Relaxed structures: F-43m AlP(100) on I-4 Cu2ZnSnS4(100)

4 cells of AlP(100) on 1 of Cu2ZnSnS4(100), with [010] along [010]; the film is strained by −1.2% and −1.5% in the plane and +1.3% along its normal. The learned potential PET-MAD placed the film on the substrate, for up to three pairs of terminations. DFT then relaxed up to 6 Å on each side of the interface, with the rest of the substrate held and the rest of the film rigid, and the same atoms of each slab alone.

The interface (28 Al, 18 Cu, 28 P, 36 S, 9 Sn and 9 Zn atoms), relaxed in r2SCAN+rVV10:
128
Lattice="5.3958 0 0 0 10.7689 0 0 0 57.6" pbc="T T F"
S 1.843 4.797 6.868
S 3.369 6.274 6.972
Sn 2.123 8.341 8.082
Zn 5.387 5.524 8.258
Cu 2.264 3.329 8.458
Cu 0.347 10.395 8.848
S 1.499 1.409 9.391
S 4.068 4.079 9.543
S 4.008 9.297 9.556
S 1.252 6.74 9.766
Sn 0.036 2.68 10.946
Cu 2.706 5.37 10.861
Zn 2.773 10.751 10.854
Cu 5.345 8.118 11.009
S 4.066 6.667 12.213
S 1.294 9.521 12.223
S 4.011 1.289 12.339
S 1.458 4.083 12.322
Cu 0 0 13.618
Cu 2.698 2.692 13.618
Zn 0 5.385 13.618
Sn 2.698 8.077 13.618
S 1.393 1.3 14.889
S 3.968 4.085 14.924
S 1.305 6.684 15.046
S 4.125 9.469 15.011
Zn 2.698 0 16.316
Sn 0 2.692 16.316
Cu 2.698 5.385 16.316
Cu 0 8.077 16.316
S 4.091 6.684 17.587
S 1.27 9.469 17.621
S 4.003 1.3 17.744
S 1.428 4.085 17.709
Cu 0 0 19.014
Cu 2.698 2.692 19.014
Zn 0 5.385 19.014
Sn 2.698 8.077 19.014
S 1.393 1.3 20.285
S 3.968 4.085 20.319
S 1.305 6.684 20.442
S 4.125 9.469 20.407
Zn 2.698 0 21.712
Sn 0 2.692 21.712
Cu 2.698 5.385 21.712
Cu 0 8.077 21.712
S 4.091 6.684 22.983
S 1.27 9.469 23.017
S 4.003 1.3 23.14
S 1.428 4.085 23.105
Cu 0 0 24.41
Cu 2.698 2.692 24.41
Zn 0 5.385 24.41
Sn 2.698 8.077 24.41
S 1.398 1.295 25.664
S 3.974 4.077 25.72
S 1.308 6.679 25.833
S 4.124 9.473 25.807
Zn 2.704 0.023 27.107
Sn 0.002 2.666 27.11
Cu 2.69 5.369 27.105
Cu 0.007 8.078 27.092
S 4.088 6.683 28.357
S 1.257 9.476 28.398
S 1.416 4.083 28.494
S 3.979 1.32 28.551
Cu 0.033 0.055 29.826
Zn 5.349 5.333 29.789
Sn 2.647 8.042 29.753
Cu 2.65 2.672 29.866
P 1.332 1.352 31.089
S 4.022 4.009 31.2
P 1.251 6.64 31.234
S 4.09 9.508 31.21
Al 2.605 0.128 32.518
Al 0.043 2.63 32.479
Al 2.728 5.327 32.558
Al 5.379 8.113 32.582
P 4.046 1.36 33.912
P 1.325 4.03 33.909
P 4.032 6.736 33.916
P 1.355 9.447 33.915
Al 5.383 0.019 35.298
Al 2.688 2.691 35.293
Al 0.004 5.387 35.299
Al 2.676 8.082 35.307
P 1.341 1.353 36.692
P 4.036 4.046 36.681
P 1.337 6.736 36.692
P 4.038 9.428 36.682
Al 2.688 0.006 38.073
Al 5.386 2.699 38.073
Al 2.688 5.391 38.073
Al 5.386 8.083 38.073
P 4.037 1.352 39.457
P 1.339 4.045 39.457
P 4.037 6.737 39.457
P 1.339 9.429 39.457
Al 5.386 0.006 40.841
Al 2.688 2.699 40.841
Al 5.386 5.391 40.841
Al 2.688 8.083 40.841
P 1.339 1.352 42.225
P 4.037 4.045 42.225
P 1.339 6.737 42.225
P 4.037 9.429 42.225
Al 2.688 0.006 43.609
Al 5.386 2.699 43.609
Al 2.688 5.391 43.609
Al 5.386 8.083 43.609
P 4.034 1.354 44.971
P 1.336 4.048 45.003
P 4.034 6.739 44.971
P 1.336 9.433 45.003
Al 5.366 0.031 46.367
Al 2.707 2.684 46.363
Al 5.366 5.415 46.367
Al 2.707 8.069 46.363
P 1.338 1.359 47.759
P 4.035 4.047 47.763
P 1.338 6.744 47.759
P 4.035 9.431 47.763
Al 0.328 3.04 49.061
Al 2.35 5.059 49.057
Al 0.328 8.424 49.061
Al 2.35 10.444 49.057
P 1.312 4.081 50.762
P 1.312 9.465 50.762

The strained slab of F-43m AlP(100) alone (28 Al and 28 P atoms), relaxed in r2SCAN+rVV10:
56
Lattice="5.3958 0 0 0 10.7689 0 0 0 33.6" pbc="T T F"
P 1.328 1.34 6.87
P 1.326 6.725 6.87
Al 2.35 0.337 8.55
Al 2.348 5.722 8.55
Al 0.324 2.359 8.55
Al 0.322 7.744 8.551
P 4.034 1.349 9.859
P 1.338 4.04 9.862
P 4.032 6.733 9.859
P 1.338 9.424 9.861
Al 2.699 2.706 11.264
Al 5.368 5.372 11.261
Al 2.698 8.091 11.264
Al 5.368 10.756 11.262
P 1.336 1.346 12.638
P 1.336 6.73 12.638
P 4.034 4.039 12.656
P 4.035 9.423 12.657
Al 5.382 2.691 14.031
Al 2.684 5.383 14.031
Al 5.382 8.075 14.031
Al 2.684 10.768 14.031
P 4.033 1.345 15.415
P 1.335 4.037 15.415
P 4.033 6.729 15.415
P 1.335 9.421 15.415
Al 2.684 2.691 16.799
Al 5.382 5.383 16.799
Al 2.684 8.075 16.799
Al 5.382 10.768 16.799
P 1.335 1.345 18.183
P 4.033 4.037 18.183
P 1.335 6.729 18.183
P 4.033 9.421 18.183
Al 5.382 2.691 19.567
Al 2.684 5.383 19.567
Al 5.382 8.075 19.567
Al 2.684 10.768 19.567
P 4.03 1.347 20.929
P 4.03 6.731 20.929
P 1.332 4.041 20.96
P 1.332 9.425 20.96
Al 5.362 0.023 22.325
Al 2.703 2.677 22.321
Al 5.362 5.407 22.325
Al 2.703 8.061 22.321
P 1.333 1.352 23.717
P 4.031 4.039 23.72
P 1.333 6.736 23.717
P 4.031 9.424 23.72
Al 0.324 3.032 25.019
Al 2.346 5.051 25.015
Al 0.324 8.417 25.019
Al 2.346 10.436 25.015
P 1.308 4.073 26.72
P 1.308 9.458 26.72

The interface (28 Al, 18 Cu, 28 P, 36 S, 9 Sn and 9 Zn atoms), relaxed in r2SCAN+rVV10:
128
Lattice="5.3958 0 0 0 10.7689 0 0 0 57.6" pbc="T T F"
S 1.429 9.623 6.629
S 3.938 6.584 6.694
Sn 2.661 8.156 7.943
Cu 0.255 10.191 8.335
Zn 5.148 5.97 8.393
Cu 2.686 2.675 9.161
S 1.24 1.166 9.487
S 4.138 4.163 9.539
S 1.423 6.748 9.637
S 4.058 9.38 9.617
Cu 2.729 5.372 10.914
Cu 0.019 8.05 10.898
Zn 2.709 10.719 10.911
Sn 0.029 2.676 11.002
S 4.102 6.687 12.214
S 1.463 4.11 12.348
S 1.262 9.462 12.252
S 3.975 1.28 12.376
Cu 0 0 13.64
Cu 2.698 2.692 13.64
Zn 0 5.385 13.64
Sn 2.698 8.077 13.64
S 1.393 1.3 14.91
S 3.968 4.085 14.945
S 4.125 9.469 15.033
S 1.305 6.684 15.068
Zn 2.698 0 16.338
Sn 0 2.692 16.338
Cu 2.698 5.385 16.338
Cu 0 8.077 16.338
S 4.091 6.684 17.608
S 1.27 9.469 17.643
S 1.428 4.085 17.731
S 4.003 1.3 17.765
Cu 0 0 19.036
Cu 2.698 2.692 19.036
Zn 0 5.385 19.036
Sn 2.698 8.077 19.036
S 1.393 1.3 20.306
S 3.968 4.085 20.341
S 4.125 9.469 20.429
S 1.305 6.684 20.463
Zn 2.698 0 21.734
Sn 0 2.692 21.734
Cu 2.698 5.385 21.734
Cu 0 8.077 21.734
S 4.091 6.684 23.004
S 1.27 9.469 23.039
S 1.428 4.085 23.127
S 4.003 1.3 23.161
Cu 0 0 24.432
Cu 2.698 2.692 24.432
Zn 0 5.385 24.432
Sn 2.698 8.077 24.432
S 1.403 1.301 25.685
S 3.912 4.132 25.734
S 4.139 9.46 25.83
S 1.279 6.688 25.863
Sn 0.023 2.766 27.045
Zn 2.679 10.745 27.118
Cu 2.59 5.37 27.188
Cu 5.368 8.044 27.186
S 4.054 1.346 28.441
S 3.976 6.71 28.412
S 1.356 9.369 28.456
S 1.327 4.073 28.624
Cu 0.043 10.712 29.649
Cu 2.712 2.724 29.817
Zn 5.126 5.346 29.884
Sn 2.994 8.297 30.068
S 2.421 0.69 30.993
P 3.669 4.182 31.256
S 0.983 6.989 31.294
P 4.515 0.303 31.637
Al 4.897 8.591 32.398
Al 2.339 5.561 32.621
Al 4.775 2.769 32.711
Al 2.474 0.26 33.142
P 3.654 7.093 33.911
P 0.905 4.218 33.974
P 0.896 9.636 34.087
P 3.605 1.744 34.449
Al 4.98 5.69 35.333
Al 2.303 8.297 35.448
Al 5.011 0.258 35.565
Al 2.182 3.116 35.62
P 0.909 6.996 36.831
P 0.915 1.645 36.93
P 3.657 4.422 36.874
P 3.598 9.683 36.875
Al 2.269 0.302 38.266
Al 4.966 2.995 38.266
Al 2.269 5.687 38.266
Al 4.966 8.379 38.266
P 3.617 1.649 39.65
P 0.92 4.341 39.65
P 3.617 7.033 39.65
P 0.92 9.725 39.65
Al 4.966 0.302 41.034
Al 2.269 2.995 41.034
Al 4.966 5.687 41.034
Al 2.269 8.379 41.034
P 0.92 1.649 42.418
P 3.617 4.341 42.418
P 0.92 7.033 42.418
P 3.617 9.725 42.418
Al 2.269 0.302 43.802
Al 4.966 2.995 43.802
Al 2.269 5.687 43.802
Al 4.966 8.379 43.802
P 3.615 1.652 45.195
P 0.916 4.343 45.163
P 3.615 7.037 45.195
P 0.916 9.727 45.163
Al 4.985 0.288 46.555
Al 2.248 3.019 46.559
Al 4.985 5.673 46.555
Al 2.248 8.403 46.559
P 0.918 1.651 47.955
P 3.616 4.348 47.951
P 0.918 7.035 47.955
P 3.616 9.732 47.951
Al 4.628 2.663 49.25
Al 4.628 8.047 49.25
Al 2.606 0.644 49.254
Al 2.606 6.028 49.254
P 3.59 1.685 50.955
P 3.59 7.069 50.955

The interface (28 Al, 18 Cu, 28 P, 36 S, 9 Sn and 9 Zn atoms), relaxed in r2SCAN+rVV10:
128
Lattice="5.3958 0 0 0 10.7689 0 0 0 56" pbc="T T F"
S 1.843 4.797 6.704
S 3.369 6.274 6.808
Sn 2.123 8.341 7.918
Zn 5.387 5.524 8.094
Cu 2.264 3.329 8.294
Cu 0.347 10.395 8.684
S 1.499 1.409 9.227
S 4.068 4.079 9.379
S 4.008 9.297 9.392
S 1.252 6.74 9.602
Cu 2.706 5.37 10.697
Zn 2.773 10.751 10.69
Sn 0.036 2.68 10.782
Cu 5.345 8.118 10.845
S 4.066 6.667 12.049
S 1.294 9.521 12.059
S 4.011 1.289 12.175
S 1.458 4.083 12.158
Cu 0 0 13.454
Cu 2.698 2.692 13.454
Zn 0 5.385 13.454
Sn 2.698 8.077 13.454
S 1.393 1.3 14.725
S 3.968 4.085 14.759
S 4.125 9.469 14.847
S 1.305 6.684 14.882
Zn 2.698 0 16.152
Sn 0 2.692 16.152
Cu 2.698 5.385 16.152
Cu 0 8.077 16.152
S 4.091 6.684 17.423
S 1.428 4.085 17.545
S 1.27 9.469 17.457
S 4.003 1.3 17.58
Cu 0 0 18.85
Cu 2.698 2.692 18.85
Zn 0 5.385 18.85
Sn 2.698 8.077 18.85
S 1.393 1.3 20.121
S 3.968 4.085 20.155
S 4.125 9.469 20.243
S 1.305 6.684 20.278
Zn 2.698 0 21.548
Sn 0 2.692 21.548
Cu 2.698 5.385 21.548
Cu 0 8.077 21.548
S 4.091 6.684 22.819
S 1.428 4.085 22.941
S 1.27 9.469 22.853
S 4.003 1.3 22.976
Cu 0 0 24.246
Cu 2.698 2.692 24.246
Zn 0 5.385 24.246
Sn 2.698 8.077 24.246
S 1.384 1.291 25.51
S 4.002 4.04 25.536
S 1.291 6.7 25.651
S 4.054 9.528 25.674
Cu 2.631 5.296 26.852
Cu 0.053 8.162 26.888
Zn 2.558 0.02 27.045
Sn 0.003 2.647 26.976
S 4.055 6.68 27.973
S 1.551 3.915 28.292
S 4.077 1.198 28.426
S 1.169 9.48 28.407
Zn 0.121 5.441 29.177
Sn 3.079 8.326 29.52
Cu 4.094 1.78 30.541
S 1.414 6.794 30.477
Cu 5.157 9.575 30.465
S 4.664 4.064 30.995
Al 2.704 5.453 31.715
Al 3.021 10.381 31.713
P 0.956 9.573 32.445
P 0.84 4.232 32.595
P 3.822 1.486 32.723
P 3.901 7.082 32.725
Al 2.165 2.653 33.926
Al 2.236 8.126 33.943
Al 5.119 0.055 34.038
Al 4.957 5.599 34.115
P 3.544 4.107 35.304
P 3.616 9.516 35.347
P 0.935 1.43 35.471
P 0.962 6.857 35.472
Al 2.314 0.07 36.795
Al 4.927 2.809 36.768
Al 2.291 5.464 36.791
Al 4.943 8.191 36.785
P 3.619 1.442 38.173
P 0.921 4.134 38.173
P 3.619 6.826 38.173
P 0.921 9.518 38.173
Al 4.968 0.096 39.557
Al 2.27 2.788 39.557
Al 4.968 5.48 39.557
Al 2.27 8.172 39.557
P 0.921 1.442 40.941
P 3.619 4.134 40.941
P 0.921 6.826 40.941
P 3.619 9.518 40.941
Al 2.27 0.096 42.325
Al 4.968 2.788 42.325
Al 2.27 5.48 42.325
Al 4.968 8.172 42.325
P 3.619 1.442 43.709
P 0.921 4.134 43.709
P 3.619 6.826 43.709
P 0.921 9.518 43.709
Al 4.972 0.099 45.102
Al 2.272 2.789 45.076
Al 4.972 5.484 45.102
Al 2.272 8.173 45.076
P 0.933 1.461 46.472
P 3.607 4.125 46.467
P 0.933 6.846 46.472
P 3.607 9.51 46.467
Al 2.271 0.098 47.876
Al 4.965 2.793 47.88
Al 2.271 5.483 47.876
Al 4.965 8.177 47.88
P 3.806 1.256 49.308
Al 2.259 2.788 49.308
P 0.728 4.333 49.307
P 3.806 6.64 49.308
Al 2.259 8.172 49.308
P 0.728 9.718 49.307

The strained slab of F-43m AlP(100) alone (28 Al and 28 P atoms), relaxed in r2SCAN+rVV10:
56
Lattice="5.3958 0 0 0 10.7689 0 0 0 30.24" pbc="T T F"
Al 2.273 0.091 6.679
P 3.818 1.633 6.735
P 0.726 3.932 6.736
Al 2.271 5.475 6.678
P 3.816 7.018 6.734
P 0.728 9.316 6.736
Al 4.971 0.091 8.176
Al 2.272 2.783 8.177
Al 4.97 5.476 8.176
Al 2.272 8.168 8.178
P 0.931 1.43 9.583
P 3.614 4.137 9.582
P 0.931 6.813 9.583
P 3.614 9.522 9.582
Al 2.272 0.09 10.974
Al 4.97 2.783 10.96
Al 2.272 5.475 10.974
Al 4.97 8.167 10.96
P 3.621 1.436 12.352
P 0.923 4.128 12.352
P 3.621 6.821 12.352
P 0.923 9.513 12.352
Al 4.97 0.09 13.736
Al 2.272 2.782 13.736
Al 4.97 5.475 13.736
Al 2.272 8.167 13.736
P 0.923 1.436 15.12
P 3.621 4.128 15.12
P 0.923 6.821 15.12
P 3.621 9.513 15.12
Al 2.272 0.09 16.504
Al 4.97 2.782 16.504
Al 2.272 5.475 16.504
Al 4.97 8.167 16.504
P 3.621 1.436 17.888
P 0.923 4.128 17.888
P 3.621 6.821 17.888
P 0.923 9.513 17.888
Al 4.973 0.094 19.282
Al 2.274 2.783 19.256
Al 4.973 5.478 19.282
Al 2.274 8.168 19.256
P 3.609 4.12 20.647
P 3.609 9.504 20.647
P 0.934 1.456 20.652
P 0.934 6.84 20.652
Al 2.273 0.093 22.056
Al 4.966 2.787 22.059
Al 2.273 5.477 22.056
Al 4.966 8.172 22.059
P 3.807 1.25 23.488
Al 2.26 2.782 23.488
P 0.729 4.328 23.486
P 3.807 6.635 23.488
Al 2.26 8.167 23.488
P 0.729 9.713 23.486
